Relaxed structures from a DFT study of SiH2Cl2 adsorbed on bare NiSi(010), in the setting Pnma, whose b is the shortest axis

They can include metastable forms and reference structures, such as a clean host or a free molecule. Learned potentials proposed many of the starting structures, and made any amorphous part.

A slab (Cl2H2Ni40Si41), relaxed in r2SCAN+rVV10 with the first 32 atoms held:
85
Lattice="10.1792 0 0 0 11.0949 0 0 0 28" pbc="T T F"
Si 4.181 0.468 5
Si 9.271 0.468 5
Si 1.636 2.305 5
Si 6.726 2.305 5
Ni 5.048 3.819 5
Ni 10.138 3.819 5
Ni 2.503 4.502 5
Ni 7.593 4.502 5
Si 4.181 6.016 5
Si 9.271 6.016 5
Si 1.636 7.853 5
Si 6.726 7.853 5
Ni 5.048 9.367 5
Ni 10.138 9.367 5
Ni 2.503 10.049 5
Ni 7.593 10.049 5
Ni 2.586 1.046 6.674
Ni 7.676 1.046 6.674
Ni 0.041 1.728 6.674
Ni 5.131 1.728 6.674
Si 3.453 3.242 6.674
Si 8.543 3.242 6.674
Si 0.908 5.079 6.674
Si 5.998 5.079 6.674
Ni 2.586 6.593 6.674
Ni 7.676 6.593 6.674
Ni 0.041 7.276 6.674
Ni 5.131 7.276 6.674
Si 3.453 8.79 6.674
Si 8.543 8.79 6.674
Si 0.908 10.627 6.674
Si 5.998 10.627 6.674
Si 4.195 5.902 8.238
Si 9.284 5.862 8.2
Si 1.633 7.996 8.219
Si 6.706 7.998 8.208
Ni 7.564 4.411 8.333
Si 4.178 0.549 8.414
Si 9.239 0.556 8.413
Si 1.621 2.235 8.392
Si 6.71 2.216 8.412
Ni 5.031 3.747 8.36
Ni 10.118 3.736 8.376
Ni 2.484 4.429 8.353
Ni 5.019 9.45 8.367
Ni 10.092 9.45 8.361
Ni 2.491 10.131 8.393
Ni 7.564 10.124 8.367
Ni 7.678 6.592 9.61
Ni 2.588 6.614 9.691
Ni 0.024 7.261 9.682
Ni 5.149 7.272 9.763
Si 5.99 5.119 9.934
Si 0.888 5.155 9.927
Si 3.459 8.709 9.95
Si 8.464 8.716 9.972
Si 0.919 10.562 10.127
Ni 2.509 1.113 10.192
Ni 7.634 1.1 10.233
Ni 5.098 1.686 10.209
Ni 10.161 1.683 10.226
Si 3.49 3.325 10.157
Si 8.545 3.329 10.153
Si 6.088 10.501 10.214
Si 4.086 0.07 11.492
Ni 2.456 4.901 11.547
Ni 10.089 8.998 11.509
Si 9.22 0.038 11.607
Si 1.589 2.732 11.624
Ni 4.987 4.127 11.623
Ni 10.061 4.138 11.591
Ni 7.565 4.936 11.556
Si 4.267 6.308 11.619
Si 9.406 6.355 11.63
Si 6.843 7.339 11.569
Si 1.672 7.481 11.607
Ni 2.418 9.719 11.577
Si 6.692 2.719 11.668
Ni 5.032 8.89 11.757
Ni 7.526 9.623 11.841
H 4.635 8.81 13.274
H 7.633 10.068 13.362
Si 6.103 9.545 13.647
Cl 5.371 0.243 14.413
Cl 6.536 8.322 15.238

A slab (Cl2H2Ni40Si41), relaxed in r2SCAN+rVV10 with the first 32 atoms held:
85
Lattice="10.1792 0 0 0 11.0949 0 0 0 28" pbc="T T F"
Si 4.181 0.468 5
Si 9.271 0.468 5
Si 1.636 2.305 5
Si 6.726 2.305 5
Ni 5.048 3.819 5
Ni 10.138 3.819 5
Ni 2.503 4.502 5
Ni 7.593 4.502 5
Si 4.181 6.016 5
Si 9.271 6.016 5
Si 1.636 7.853 5
Si 6.726 7.853 5
Ni 5.048 9.367 5
Ni 10.138 9.367 5
Ni 2.503 10.049 5
Ni 7.593 10.049 5
Ni 2.586 1.046 6.674
Ni 7.676 1.046 6.674
Ni 0.041 1.728 6.674
Ni 5.131 1.728 6.674
Si 3.453 3.242 6.674
Si 8.543 3.242 6.674
Si 0.908 5.079 6.674
Si 5.998 5.079 6.674
Ni 2.586 6.593 6.674
Ni 7.676 6.593 6.674
Ni 0.041 7.276 6.674
Ni 5.131 7.276 6.674
Si 3.453 8.79 6.674
Si 8.543 8.79 6.674
Si 0.908 10.627 6.674
Si 5.998 10.627 6.674
Si 4.189 5.886 8.236
Si 9.257 5.893 8.232
Si 1.64 7.982 8.219
Si 6.72 7.978 8.237
Ni 10.137 3.744 8.346
Ni 10.113 9.434 8.341
Si 4.17 0.541 8.393
Si 9.277 0.531 8.402
Si 1.635 2.22 8.405
Si 6.717 2.239 8.377
Ni 5.032 3.748 8.351
Ni 2.477 4.421 8.368
Ni 7.558 4.419 8.392
Ni 5.023 9.444 8.376
Ni 2.491 10.124 8.364
Ni 7.575 10.123 8.374
Ni 2.591 6.611 9.704
Ni 7.65 6.6 9.733
Ni 0.047 7.265 9.711
Ni 5.128 7.254 9.751
Si 0.875 5.159 9.921
Si 3.429 8.727 9.942
Si 8.524 8.717 9.931
Si 5.921 5.108 9.999
Ni 7.671 1.072 10.14
Ni 5.12 1.722 10.128
Si 3.457 3.274 10.13
Si 8.642 3.266 10.101
Si 0.969 10.554 10.132
Ni 2.574 1.089 10.199
Ni 0.05 1.662 10.209
Si 5.975 10.629 10.153
Ni 7.6 4.766 11.445
Ni 2.446 4.801 11.471
Ni 10.122 9.015 11.516
Ni 5.009 9.089 11.517
Si 9.26 0.086 11.603
Si 6.768 2.652 11.567
Ni 10.073 4.138 11.591
Si 4.219 6.253 11.591
Si 9.307 6.353 11.61
Si 1.755 7.569 11.621
Si 6.803 7.623 11.599
Ni 2.466 9.779 11.608
Ni 7.53 9.813 11.551
Si 4.154 0.192 11.747
Si 1.567 2.624 11.712
Ni 4.949 3.967 11.736
H 6.624 1.783 12.969
Si 4.96 1.918 13.141
H 4.392 3.433 13.168
Cl 1.791 1.976 13.709
Cl 5.138 1.693 15.192

A slab (Cl2H2Ni40Si41), relaxed in rev-vdW-DF2 with the first 32 atoms held:
85
Lattice="10.2708 0 0 0 11.1947 0 0 0 28.252" pbc="T T F"
Si 4.219 0.472 5.045
Si 9.354 0.472 5.045
Si 1.651 2.326 5.045
Si 6.787 2.326 5.045
Ni 5.093 3.853 5.045
Ni 10.229 3.853 5.045
Ni 2.526 4.543 5.045
Ni 7.661 4.543 5.045
Si 4.219 6.07 5.045
Si 9.354 6.07 5.045
Si 1.651 7.924 5.045
Si 6.787 7.924 5.045
Ni 5.093 9.451 5.045
Ni 10.229 9.451 5.045
Ni 2.526 10.139 5.045
Ni 7.661 10.139 5.045
Ni 2.609 1.055 6.734
Ni 7.745 1.055 6.734
Ni 0.041 1.744 6.734
Ni 5.177 1.744 6.734
Si 3.484 3.271 6.734
Si 8.62 3.271 6.734
Si 0.916 5.125 6.734
Si 6.052 5.125 6.734
Ni 2.609 6.652 6.734
Ni 7.745 6.652 6.734
Ni 0.041 7.341 6.734
Ni 5.177 7.341 6.734
Si 3.484 8.869 6.734
Si 8.62 8.869 6.734
Si 0.916 10.723 6.734
Si 6.052 10.723 6.734
Si 4.219 5.914 8.279
Si 9.324 5.921 8.28
Si 1.639 8.082 8.268
Si 6.768 8.074 8.285
Ni 5.073 3.769 8.438
Ni 10.209 3.767 8.428
Ni 2.499 4.45 8.431
Ni 10.2 9.548 8.431
Ni 2.506 10.222 8.419
Ni 7.654 10.23 8.431
Si 4.194 0.558 8.457
Si 9.354 0.575 8.505
Si 1.628 2.245 8.47
Si 6.763 2.236 8.474
Ni 7.615 4.439 8.463
Ni 5.052 9.556 8.464
Ni 2.604 6.68 9.709
Ni 0.036 7.312 9.732
Ni 5.152 7.329 9.746
Ni 7.713 6.668 9.764
Si 0.899 5.192 9.983
Si 8.595 8.786 9.987
Si 5.977 5.178 10.072
Si 3.41 8.816 10.057
Ni 2.607 1.11 10.227
Ni 5.15 1.697 10.248
Si 8.741 3.33 10.243
Si 6.127 10.658 10.241
Ni 7.735 1.104 10.286
Si 3.513 3.356 10.272
Si 1.022 10.627 10.251
Ni 0.057 1.668 10.369
Si 6.748 2.771 11.614
Ni 7.678 4.901 11.573
Ni 2.465 4.982 11.604
Ni 10.193 9.034 11.587
Ni 5.078 9.083 11.592
Si 9.335 0.047 11.708
Si 4.162 0.058 11.663
Ni 10.226 4.178 11.718
Si 9.472 6.4 11.705
Si 4.29 6.451 11.683
Si 1.718 7.51 11.681
Si 6.886 7.591 11.721
Ni 7.622 9.808 11.701
Si 1.669 2.668 11.84
Ni 4.994 4.191 11.857
Ni 2.44 9.774 11.867
H 4.072 0.875 13.222
Si 2.788 1.748 13.735
Cl 1.789 10.805 13.826
Cl 4.345 3.444 13.987
H 2.458 1.894 15.18

A slab (Cl2H2Ni40Si41), relaxed in vdW-DF2 with the first 32 atoms held:
85
Lattice="10.5823 0 0 0 11.5342 0 0 0 29.1088" pbc="T T F"
Si 4.347 0.486 5.198
Si 9.638 0.486 5.198
Si 1.701 2.396 5.198
Si 6.992 2.396 5.198
Ni 5.248 3.97 5.198
Ni 10.54 3.97 5.198
Ni 2.602 4.68 5.198
Ni 7.894 4.68 5.198
Si 4.347 6.254 5.198
Si 9.638 6.254 5.198
Si 1.701 8.164 5.198
Si 6.992 8.164 5.198
Ni 5.248 9.738 5.198
Ni 10.54 9.738 5.198
Ni 2.602 10.447 5.198
Ni 7.894 10.447 5.198
Ni 2.688 1.087 6.938
Ni 7.98 1.087 6.938
Ni 0.043 1.796 6.938
Ni 5.334 1.796 6.938
Si 3.59 3.37 6.938
Si 8.881 3.37 6.938
Si 0.944 5.28 6.938
Si 6.236 5.28 6.938
Ni 2.688 6.854 6.938
Ni 7.98 6.854 6.938
Ni 0.043 7.564 6.938
Ni 5.334 7.564 6.938
Si 3.59 9.138 6.938
Si 8.881 9.138 6.938
Si 0.944 11.048 6.938
Si 6.236 11.048 6.938
Si 6.946 2.413 8.633
Si 4.334 6.2 8.615
Si 9.595 6.24 8.633
Si 1.656 8.224 8.6
Si 6.962 8.217 8.623
Si 4.293 0.479 8.658
Si 9.638 0.484 8.689
Si 1.654 2.39 8.662
Ni 5.251 3.99 8.671
Ni 10.539 3.991 8.661
Ni 2.607 4.615 8.68
Ni 7.898 4.643 8.659
Ni 5.24 9.784 8.671
Ni 10.537 9.781 8.652
Ni 2.596 10.434 8.658
Ni 7.91 10.438 8.677
Ni 2.668 6.887 10.206
Ni 7.931 1.129 10.344
Si 0.943 5.356 10.332
Ni 7.96 6.938 10.34
Ni 5.302 7.537 10.32
Ni 0.009 7.552 10.346
Ni 2.649 1.118 10.434
Ni 5.286 1.731 10.409
Si 8.918 3.294 10.396
Si 6.272 5.358 10.36
Si 3.565 9.099 10.408
Si 8.938 9.138 10.426
Si 0.995 11.019 10.44
Si 6.263 11.066 10.402
Ni 0.046 1.695 10.534
Si 3.573 3.297 10.458
Ni 2.559 4.761 11.844
Ni 5.235 4.034 11.869
Ni 10.504 4.06 11.866
Ni 7.894 4.683 11.869
Ni 5.241 9.695 11.914
Si 4.313 0.26 12.005
Si 6.973 2.545 12.039
Si 4.351 6.193 12.009
Si 1.718 8.053 12.024
Ni 7.851 10.398 11.954
Si 9.517 0.378 12.084
Si 9.628 6.193 12.068
Si 7.001 8.23 12.083
Ni 10.544 9.714 12.053
Ni 2.569 10.271 12.119
Si 1.672 2.57 12.16
Cl 1.202 10.597 14.046
Si 2.081 2.229 14.503
H 3.18 1.301 14.845
Cl 2.735 4.138 15.184
H 0.849 1.945 15.265

A slab (Cl2H2Ni40Si41), relaxed in rev-vdW-DF2 with the first 32 atoms held:
85
Lattice="10.2708 0 0 0 11.1947 0 0 0 28.252" pbc="T T F"
Si 4.219 0.472 5.045
Si 9.354 0.472 5.045
Si 1.651 2.326 5.045
Si 6.787 2.326 5.045
Ni 5.093 3.853 5.045
Ni 10.229 3.853 5.045
Ni 2.526 4.543 5.045
Ni 7.661 4.543 5.045
Si 4.219 6.07 5.045
Si 9.354 6.07 5.045
Si 1.651 7.924 5.045
Si 6.787 7.924 5.045
Ni 5.093 9.451 5.045
Ni 10.229 9.451 5.045
Ni 2.526 10.139 5.045
Ni 7.661 10.139 5.045
Ni 2.609 1.055 6.734
Ni 7.745 1.055 6.734
Ni 0.041 1.744 6.734
Ni 5.177 1.744 6.734
Si 3.484 3.271 6.734
Si 8.62 3.271 6.734
Si 0.916 5.125 6.734
Si 6.052 5.125 6.734
Ni 2.609 6.652 6.734
Ni 7.745 6.652 6.734
Ni 0.041 7.341 6.734
Ni 5.177 7.341 6.734
Si 3.484 8.869 6.734
Si 8.62 8.869 6.734
Si 0.916 10.723 6.734
Si 6.052 10.723 6.734
Si 4.208 5.898 8.27
Si 9.339 5.908 8.262
Si 1.626 8.099 8.268
Si 6.777 8.089 8.27
Ni 5.069 3.753 8.445
Ni 10.206 3.761 8.446
Ni 7.623 4.445 8.409
Ni 5.068 9.559 8.448
Ni 2.507 10.237 8.443
Ni 7.639 10.235 8.426
Si 4.207 0.572 8.488
Si 9.323 0.584 8.492
Si 1.622 2.231 8.474
Si 6.762 2.221 8.499
Ni 2.493 4.425 8.459
Ni 10.178 9.574 8.457
Ni 2.604 6.681 9.701
Ni 7.735 6.678 9.71
Ni 0.011 7.33 9.701
Ni 5.176 7.305 9.716
Si 0.888 5.228 9.976
Si 6.043 5.183 9.989
Si 3.469 8.78 9.979
Si 8.559 8.824 10.041
Si 8.653 3.358 10.243
Ni 2.575 1.092 10.26
Ni 7.726 1.126 10.325
Ni 0.02 1.721 10.302
Ni 5.149 1.685 10.325
Si 3.505 3.313 10.295
Si 6.198 10.608 10.298
Si 0.923 10.677 10.27
Si 4.179 0.003 11.644
Ni 2.473 4.973 11.584
Ni 7.641 4.981 11.617
Ni 5.066 9.007 11.593
Ni 10.201 9.025 11.59
Ni 5.038 4.198 11.694
Ni 10.158 4.242 11.674
Si 4.306 6.426 11.687
Si 9.459 6.481 11.709
Si 1.741 7.543 11.685
Si 6.868 7.495 11.691
Ni 2.455 9.779 11.667
Si 9.329 0.112 11.777
Si 1.573 2.727 11.792
Si 6.754 2.751 11.75
Ni 7.615 9.72 11.867
Cl 1.87 1.967 13.763
Si 9.235 0.457 14.083
Cl 7.383 10.517 14.195
H 8.898 1.794 14.657
H 10.172 10.906 14.97

A slab (Cl2H2Ni40Si41), relaxed in vdW-DF2 with the first 32 atoms held:
85
Lattice="10.5823 0 0 0 11.5342 0 0 0 29.1088" pbc="T T F"
Si 4.347 0.486 5.198
Si 9.638 0.486 5.198
Si 1.701 2.396 5.198
Si 6.992 2.396 5.198
Ni 5.248 3.97 5.198
Ni 10.54 3.97 5.198
Ni 2.602 4.68 5.198
Ni 7.894 4.68 5.198
Si 4.347 6.254 5.198
Si 9.638 6.254 5.198
Si 1.701 8.164 5.198
Si 6.992 8.164 5.198
Ni 5.248 9.738 5.198
Ni 10.54 9.738 5.198
Ni 2.602 10.447 5.198
Ni 7.894 10.447 5.198
Ni 2.688 1.087 6.938
Ni 7.98 1.087 6.938
Ni 0.043 1.796 6.938
Ni 5.334 1.796 6.938
Si 3.59 3.37 6.938
Si 8.881 3.37 6.938
Si 0.944 5.28 6.938
Si 6.236 5.28 6.938
Ni 2.688 6.854 6.938
Ni 7.98 6.854 6.938
Ni 0.043 7.564 6.938
Ni 5.334 7.564 6.938
Si 3.59 9.138 6.938
Si 8.881 9.138 6.938
Si 0.944 11.048 6.938
Si 6.236 11.048 6.938
Si 4.317 0.482 8.65
Ni 7.895 4.633 8.65
Si 4.311 6.197 8.618
Si 9.602 6.21 8.614
Si 1.663 8.22 8.62
Si 6.959 8.211 8.614
Si 9.612 0.51 8.689
Si 1.655 2.394 8.659
Si 6.975 2.385 8.679
Ni 5.258 3.969 8.652
Ni 10.542 3.977 8.671
Ni 2.603 4.622 8.699
Ni 5.248 9.781 8.659
Ni 10.539 9.805 8.699
Ni 2.606 10.44 8.657
Ni 7.902 10.446 8.65
Si 6.249 5.325 10.347
Si 0.927 5.379 10.339
Ni 2.657 6.912 10.306
Ni 7.942 6.89 10.29
Ni 5.305 7.505 10.294
Ni 10.578 7.537 10.298
Si 3.605 9.069 10.345
Si 8.852 9.074 10.345
Ni 2.666 1.139 10.405
Ni 5.318 1.734 10.414
Si 3.63 3.306 10.434
Si 8.905 3.332 10.407
Si 0.954 11.123 10.445
Si 6.302 11.074 10.404
Ni 7.971 1.144 10.494
Ni 0.027 1.748 10.52
Ni 2.573 4.745 11.808
Ni 10.476 9.713 11.837
Ni 5.23 4.052 11.918
Ni 10.493 4.095 11.887
Ni 7.874 4.713 11.891
Ni 5.253 9.672 11.86
Ni 7.845 10.312 11.938
Ni 2.578 10.358 11.886
Si 4.344 0.257 11.984
Si 4.342 6.197 12.033
Si 1.652 8.237 12.018
Si 1.667 2.618 12.083
Si 6.957 2.575 12.07
Si 9.614 6.23 12.071
Si 6.983 8.151 12.079
Si 9.573 0.335 12.179
Cl 2.051 1.882 14.083
Si 9.449 0.881 14.503
H 9.482 2.313 14.873
Cl 7.49 0.184 15.003
H 10.366 0.088 15.348
